Relaxed structures from a DFT study of an ordered monolayer of the phosphonic acid C12H27O3P (R-PO(OH)2 → RPO3H* + H*, R = dodecyl, H* on a surface anion) on bare anatase TiO2(101)

They can include metastable forms, forms that only their symmetry keeps from distorting, and reference structures, such as a clean host or a free molecule. Many lattices were held, and may come from another functional. Learned potentials proposed many of the starting structures, and made any amorphous part.

A slab (12 C, 27 H, 35 O, 1 P and 16 Ti atoms), relaxed in rev-vdW-DF2 with the first 12 atoms held:
91
Lattice="1.8875 5.1237 0 -7.5501 0 0 0 0 54" pbc="T T F"
O -3.777 1.525 1
O -0.002 1.525 1
O -5.664 3.627 1.66
O -1.889 3.627 1.66
Ti -3.776 3.12 1.878
Ti -0.001 3.12 1.878
Ti -3.777 0.345 2.408
Ti -0.002 0.345 2.408
O -3.777 5.083 2.402
O -0.002 5.083 2.402
O -3.776 2.171 3.378
O -0.001 2.171 3.378
O -5.662 5.034 4.485
O -1.883 5.037 4.481
Ti 0.007 1.648 5.334
Ti -3.776 1.658 5.312
O -5.659 2.068 5.4
O -1.885 2.075 5.392
O -3.774 3.572 5.972
O 0.006 3.564 5.998
Ti -5.659 3.943 6.081
Ti -1.884 3.925 6.072
O -3.767 0.641 6.888
O -0.002 0.628 6.894
O -1.907 3.553 8.034
O -5.631 3.555 8.061
Ti -3.785 0.257 8.786
Ti 0.016 0.222 8.86
O -5.655 0.642 8.938
O -1.887 0.626 8.939
O 0.009 2.126 9.487
O -3.772 2.097 9.613
Ti -1.87 2.469 9.648
Ti -5.66 2.516 9.685
O -1.899 4.313 10.379
O -5.657 4.325 10.451
O -5.805 2.135 11.63
O -1.733 2.167 11.611
Ti -1.911 4.082 12.25
Ti -5.668 3.925 12.48
O -3.796 4.353 12.455
O 0.01 4.399 12.499
O -3.776 0.82 12.78
Ti -5.693 1.131 13.246
Ti -1.899 1.115 13.193
O -0.006 0.671 13.359
O -1.935 2.991 13.928
O -5.594 2.847 14.01
H -2.523 3.257 14.666
O -5.048 0.352 15.045
O -2.465 0.681 15.075
H -4.698 2.785 15.454
P -3.807 0.854 15.812
O -4.039 2.408 16.129
H -1.189 3.257 16.331
H 0.139 4.108 17.102
C -0.917 3.82 17.24
H -0.474 1.096 17.406
C -1.776 5.092 17.368
H -2.807 4.843 17.676
H -3.247 0.655 18.124
C -0.221 1.631 18.343
H -6.703 1.91 18.25
C -1.067 2.901 18.45
H -2.135 2.627 18.56
H -5.381 4.01 18.568
H -0.798 3.448 19.374
C -0.406 0.7 19.542
C -5.195 4.57 19.505
H -4.13 4.872 19.474
H -1.47 0.4 19.612
H -4.767 1.817 19.763
H -0.193 1.26 20.474
H -3.479 2.686 20.606
C -4.544 2.393 20.683
C -5.414 3.65 20.707
H 1.07 3.355 20.755
H -2.246 4.77 20.95
H -5.215 4.216 21.639
H -2.815 0.497 21.766
C -3.884 0.223 21.863
C -4.733 1.494 21.905
H -5.802 1.218 21.996
H -1.567 2.587 22.127
H -4.488 2.067 22.82
C -1.329 3.178 23.027
H -0.253 3.42 22.988
C -2.176 4.45 23.088
H -3.244 4.182 23.188
H -1.496 2.533 23.904
H -1.92 5.024 23.998

A slab (12 C, 27 H, 35 O, 1 P and 16 Ti atoms), relaxed in rev-vdW-DF2 with the first 12 atoms held:
91
Lattice="1.8875 5.1237 0 -7.5501 0 0 0 0 54" pbc="T T F"
O -3.777 1.525 1
O -0.002 1.525 1
O -5.664 3.627 1.66
O -1.889 3.627 1.66
Ti -3.776 3.12 1.878
Ti -0.001 3.12 1.878
Ti -3.777 0.345 2.408
Ti -0.002 0.345 2.408
O -3.777 5.083 2.402
O -0.002 5.083 2.402
O -3.776 2.171 3.378
O -0.001 2.171 3.378
O -5.664 5.034 4.485
O -1.883 5.037 4.48
Ti -3.772 1.65 5.321
Ti 0.004 1.654 5.32
O -5.66 2.07 5.398
O -1.883 2.072 5.395
O -3.774 3.569 5.976
O 0.006 3.565 5.995
Ti -5.658 3.932 6.079
Ti -1.886 3.931 6.079
O -3.771 0.638 6.89
O 0.006 0.633 6.89
O -1.902 3.551 8.029
O -5.637 3.561 8.065
Ti -3.772 0.235 8.82
Ti 0.01 0.247 8.81
O -1.881 0.622 8.935
O -5.655 0.652 8.94
O 0.011 2.129 9.505
O -3.772 2.098 9.596
Ti -5.657 2.494 9.691
Ti -1.882 2.485 9.656
O -5.625 4.349 10.44
O -1.906 4.305 10.387
O -1.782 2.139 11.583
O -5.758 2.179 11.66
Ti -5.692 4.045 12.338
Ti -1.836 3.99 12.331
O 0.02 4.421 12.427
O -3.768 4.384 12.488
O -3.757 0.811 12.834
Ti -5.594 1.058 13.231
O 0.004 0.655 13.343
Ti -1.878 1.21 13.268
O -1.816 2.955 13.915
O -5.708 2.907 13.991
H -5.61 3.206 14.912
O -5.072 0.513 15.096
O -2.472 0.634 15.107
H -1.75 3.326 15.479
P -3.756 0.279 15.878
O -1.785 3.887 16.336
H -4.207 3.108 16.354
H -5.675 2.322 17.011
C -4.614 2.556 17.222
H -6.902 0.165 17.397
C -3.835 1.243 17.397
H -2.793 1.452 17.696
H -4.292 0.617 18.182
H 1.155 4.498 18.168
C -5.326 4.749 18.314
C -4.515 3.459 18.449
H -0.134 2.371 18.549
H -3.449 3.703 18.62
H -4.853 2.905 19.345
H -1.426 1.53 19.411
C -7.061 0.537 19.532
C -0.356 1.809 19.477
H -5.995 0.813 19.651
H -0.766 4.555 19.737
H -5.436 5.093 20.446
H -2.075 3.702 20.563
C -0.154 2.716 20.691
C -1.008 3.983 20.654
H 0.914 2.997 20.766
H -3.303 1.599 20.905
H -0.381 2.147 21.614
H -4.627 0.763 21.726
C -3.557 1.033 21.822
C -0.827 4.882 21.877
H -1.646 0.03 21.979
H -3.982 3.787 22.047
H -1.084 4.313 22.792
H -5.294 2.98 22.935
C -3.377 1.941 23.039
C -4.217 3.216 22.961
H -2.307 2.205 23.137
H -4.039 3.878 23.824
H -3.637 1.379 23.955

A slab (12 C, 27 H, 35 O, 1 P and 16 Ti atoms), relaxed in rev-vdW-DF2 with the first 12 atoms held:
91
Lattice="1.8875 5.1237 0 -7.5501 0 0 0 0 54" pbc="T T F"
O -3.777 1.525 1
O -0.002 1.525 1
O -5.664 3.627 1.66
O -1.889 3.627 1.66
Ti -3.776 3.12 1.878
Ti -0.001 3.12 1.878
Ti -3.777 0.345 2.408
Ti -0.002 0.345 2.408
O -3.777 5.083 2.402
O -0.002 5.083 2.402
O -3.776 2.171 3.378
O -0.001 2.171 3.378
O -5.663 5.034 4.486
O -1.887 5.037 4.477
Ti 0.007 1.645 5.334
Ti -3.778 1.663 5.314
O -5.66 2.07 5.399
O -1.885 2.074 5.391
O -3.776 3.569 5.974
O 0.004 3.566 5.995
Ti -5.663 3.942 6.087
Ti -1.884 3.927 6.062
O -3.767 0.64 6.883
O 0.006 0.63 6.896
O -1.91 3.554 8.027
O -5.645 3.553 8.063
Ti -3.784 0.258 8.785
Ti 0.017 0.212 8.862
O -5.653 0.63 8.946
O -1.882 0.628 8.926
O 0.009 2.117 9.511
O -3.774 2.102 9.577
Ti -1.873 2.469 9.626
Ti -5.662 2.506 9.701
O -1.854 4.315 10.379
O -5.637 4.32 10.456
O -5.766 2.124 11.631
O -1.827 2.157 11.59
Ti -1.885 4.056 12.246
Ti -5.631 3.917 12.478
O -3.756 4.295 12.498
O 0.035 4.412 12.483
O -3.77 0.812 12.798
Ti -1.922 1.103 13.176
O 0.015 0.659 13.338
Ti -5.689 1.126 13.281
O -1.684 2.966 13.934
O -5.644 2.849 14.015
H -0.901 3.173 14.483
O -5.07 0.392 15.057
O -2.486 0.652 15.074
H -4.549 2.842 15.556
P -3.817 0.834 15.838
O -4.026 2.361 16.26
H -1.529 3.126 16.391
H -0.007 3.893 16.911
C -1.055 3.699 17.205
H -0.61 1.003 17.419
C -1.794 5.035 17.373
H -2.826 4.87 17.726
H -3.175 0.559 18.11
H -6.774 1.797 18.173
C -0.291 1.546 18.332
C -1.098 2.84 18.467
H -5.465 3.932 18.565
H -2.155 2.598 18.694
H -0.724 3.418 19.333
H -4.176 4.777 19.434
C -5.244 4.492 19.495
C -0.433 0.636 19.553
H -1.497 0.355 19.677
H -4.799 1.751 19.749
H -0.169 1.206 20.466
H -3.511 2.614 20.6
C -4.576 2.321 20.673
C -5.445 3.578 20.706
H 1.041 3.285 20.772
H -2.251 4.704 20.922
H -5.231 4.147 21.632
C -3.906 0.148 21.844
H -2.838 0.43 21.767
C -4.764 1.413 21.889
H -5.831 1.128 21.972
H -1.571 2.516 22.082
H -4.529 1.981 22.81
C -1.356 3.094 22.996
H -0.281 3.342 22.985
H -3.28 4.084 23.135
C -2.212 4.36 23.057
H -1.54 2.435 23.859
H -1.975 4.926 23.977
